Relaxed structures: Im-3m Mo(100) on I4/mmm Sr4As2O(001)

9 cells of Mo(100) on 4 of Sr4As2O(001), with [010] along [010]; the film is strained by +2.5% and +2.5% in the plane and −1.5% along its normal. The learned potential PET-MAD placed the film on the substrate, for up to three pairs of terminations. DFT then relaxed up to 6 Å on each side of the interface, with the rest of the substrate held and the rest of the film rigid, and the same atoms of each slab alone.

The interface (As24Mo72O12Sr48), relaxed in r2SCAN+rVV10:
156
Lattice="9.6777 0 0 0 9.6777 0 0 0 48" pbc="T T F"
Sr 0.001 0.007 6.806
Sr 4.84 0.007 6.806
Sr 0.001 4.846 6.806
Sr 4.84 4.846 6.806
As 2.416 2.415 7.34
As 7.254 2.415 7.34
As 2.416 7.254 7.34
As 7.254 7.254 7.34
O 0 4.838 9.41
O 4.838 4.838 9.41
O 0 9.676 9.41
O 4.838 9.676 9.41
Sr 2.418 0 9.536
Sr 7.257 0 9.536
Sr 4.836 2.42 9.539
Sr 9.675 2.42 9.539
Sr 2.418 4.838 9.536
Sr 7.257 4.838 9.536
Sr 4.836 7.259 9.539
Sr 9.675 7.259 9.539
As 2.419 2.419 11.795
As 7.258 2.419 11.795
As 2.419 7.258 11.795
As 7.258 7.258 11.795
Sr 0 0 12.405
Sr 4.839 0 12.405
Sr 0 4.839 12.405
Sr 4.839 4.839 12.405
Sr 2.419 2.419 14.907
Sr 7.258 2.419 14.907
Sr 2.419 7.258 14.907
Sr 7.258 7.258 14.907
As 0 0 15.517
As 4.839 0 15.517
As 0 4.839 15.517
As 4.839 4.839 15.517
Sr 2.419 0 17.732
Sr 7.258 0 17.732
Sr 0 2.419 17.732
O 2.419 2.419 17.732
Sr 4.839 2.419 17.732
O 7.258 2.419 17.732
Sr 2.419 4.839 17.732
Sr 7.258 4.839 17.732
Sr 0 7.258 17.732
O 2.419 7.258 17.732
Sr 4.839 7.258 17.732
O 7.258 7.258 17.732
As 0 0 19.946
As 4.839 0 19.946
As 0 4.839 19.946
As 4.839 4.839 19.946
Sr 2.419 2.419 20.556
Sr 7.258 2.419 20.556
Sr 2.419 7.258 20.556
Sr 7.258 7.258 20.556
Sr 0 0 23.058
Sr 4.839 0 23.058
Sr 0 4.839 23.058
Sr 4.839 4.839 23.058
As 2.419 2.419 23.668
As 7.258 2.419 23.668
As 2.419 7.258 23.668
As 7.258 7.258 23.668
Sr 0.045 2.418 25.73
Sr 4.795 2.42 25.73
O 0.009 4.846 25.74
O 4.832 4.847 25.74
Sr 7.26 4.894 25.734
Sr 7.259 9.622 25.733
O 0.008 9.669 25.741
O 4.832 9.67 25.741
Sr 2.421 4.866 25.973
Sr 0.04 7.257 25.976
Sr 4.8 7.259 25.979
Sr 2.42 9.649 25.977
As 7.261 2.419 27.848
As 2.422 2.419 28.169
As 7.261 7.257 28.168
Sr 5.125 0.294 28.501
Sr 9.386 0.283 28.5
Sr 9.398 4.543 28.501
Sr 5.134 4.554 28.499
As 2.424 7.258 28.658
Mo 7.263 2.417 30.561
Mo 1.022 2.406 30.656
Mo 3.826 2.428 30.656
Mo 7.27 5.854 30.656
Mo 7.255 8.657 30.656
Mo 0.989 5.824 30.801
Mo 3.856 5.817 30.801
Mo 0.993 8.692 30.8
Mo 3.861 8.685 30.799
Mo 5.661 0.812 32.011
Mo 8.869 0.812 32.012
Mo 5.661 4.02 32.012
Mo 8.869 4.02 32.012
Mo 2.425 0.821 32.138
Mo 2.426 4.01 32.139
Mo 5.67 7.255 32.138
Mo 8.86 7.255 32.138
Mo 2.426 7.255 32.285
Mo 7.265 2.416 33.622
Mo 0.78 2.416 33.685
Mo 4.073 2.417 33.685
Mo 0.775 5.604 33.74
Mo 4.078 5.604 33.74
Mo 7.266 5.609 33.685
Mo 0.775 8.906 33.74
Mo 4.078 8.907 33.739
Mo 7.265 8.902 33.684
Mo 2.427 0.821 35.213
Mo 5.665 0.816 35.185
Mo 8.866 0.816 35.185
Mo 2.426 4.01 35.213
Mo 5.665 4.016 35.185
Mo 8.865 4.016 35.185
Mo 2.426 7.255 35.24
Mo 5.67 7.255 35.213
Mo 8.859 7.255 35.213
Mo 0.813 2.416 36.776
Mo 4.039 2.416 36.776
Mo 7.265 2.416 36.776
Mo 0.813 5.641 36.776
Mo 4.039 5.641 36.776
Mo 7.265 5.641 36.776
Mo 0.813 8.867 36.776
Mo 4.039 8.867 36.776
Mo 7.265 8.867 36.776
Mo 2.429 0.805 38.282
Mo 5.655 0.805 38.282
Mo 8.881 0.805 38.282
Mo 2.429 4.031 38.282
Mo 5.655 4.031 38.282
Mo 8.881 4.031 38.282
Mo 2.429 7.257 38.282
Mo 5.655 7.257 38.282
Mo 8.881 7.257 38.282
Mo 0.816 2.417 39.918
Mo 4.042 2.417 39.918
Mo 7.268 2.417 39.918
Mo 0.816 5.643 39.918
Mo 4.042 5.643 39.918
Mo 7.268 5.643 39.918
Mo 0.816 8.869 39.918
Mo 4.042 8.869 39.918
Mo 7.268 8.869 39.918
Mo 2.434 0.809 41.211
Mo 5.66 0.809 41.211
Mo 8.886 0.809 41.211
Mo 2.434 4.035 41.211
Mo 5.66 4.035 41.211
Mo 8.886 4.035 41.211
Mo 2.434 7.261 41.211
Mo 5.66 7.261 41.211
Mo 8.886 7.261 41.211

The strained slab of Im-3m Mo(100) alone (Mo72), relaxed in r2SCAN+rVV10:
72
Lattice="9.6777 0 0 0 9.6777 0 0 0 24" pbc="T T F"
Mo 0.822 2.417 6.777
Mo 4.048 2.417 6.777
Mo 7.274 2.417 6.777
Mo 0.822 5.643 6.777
Mo 4.048 5.643 6.777
Mo 7.274 5.643 6.777
Mo 0.822 8.869 6.777
Mo 4.048 8.869 6.777
Mo 7.274 8.869 6.777
Mo 2.431 0.801 8.099
Mo 5.657 0.801 8.099
Mo 8.883 0.801 8.099
Mo 2.431 4.027 8.099
Mo 5.657 4.027 8.099
Mo 8.883 4.027 8.099
Mo 2.431 7.253 8.099
Mo 5.657 7.253 8.099
Mo 8.883 7.253 8.099
Mo 0.818 2.415 9.712
Mo 4.044 2.415 9.712
Mo 7.27 2.415 9.712
Mo 0.818 5.641 9.712
Mo 4.044 5.641 9.712
Mo 7.27 5.641 9.712
Mo 0.818 8.867 9.712
Mo 4.044 8.867 9.712
Mo 7.27 8.867 9.712
Mo 2.43 0.801 11.211
Mo 5.656 0.801 11.211
Mo 8.882 0.801 11.211
Mo 2.43 4.027 11.211
Mo 5.656 4.027 11.211
Mo 8.882 4.027 11.211
Mo 2.43 7.253 11.211
Mo 5.656 7.253 11.211
Mo 8.882 7.253 11.211
Mo 0.817 2.414 12.789
Mo 4.043 2.414 12.789
Mo 7.269 2.414 12.789
Mo 0.817 5.64 12.789
Mo 4.043 5.64 12.789
Mo 7.269 5.64 12.789
Mo 0.817 8.866 12.789
Mo 4.043 8.866 12.789
Mo 7.269 8.866 12.789
Mo 2.433 0.804 14.295
Mo 5.659 0.804 14.295
Mo 8.885 0.804 14.295
Mo 2.433 4.03 14.295
Mo 5.659 4.03 14.295
Mo 8.885 4.03 14.295
Mo 2.433 7.256 14.295
Mo 5.659 7.256 14.295
Mo 8.885 7.256 14.295
Mo 0.82 2.416 15.931
Mo 4.046 2.416 15.931
Mo 7.271 2.416 15.931
Mo 0.82 5.641 15.931
Mo 4.046 5.641 15.931
Mo 7.271 5.641 15.931
Mo 0.82 8.867 15.931
Mo 4.046 8.867 15.931
Mo 7.271 8.867 15.931
Mo 2.438 0.808 17.224
Mo 5.664 0.808 17.224
Mo 8.89 0.808 17.224
Mo 2.438 4.034 17.224
Mo 5.664 4.034 17.224
Mo 8.89 4.034 17.224
Mo 2.438 7.26 17.224
Mo 5.664 7.26 17.224
Mo 8.89 7.26 17.224
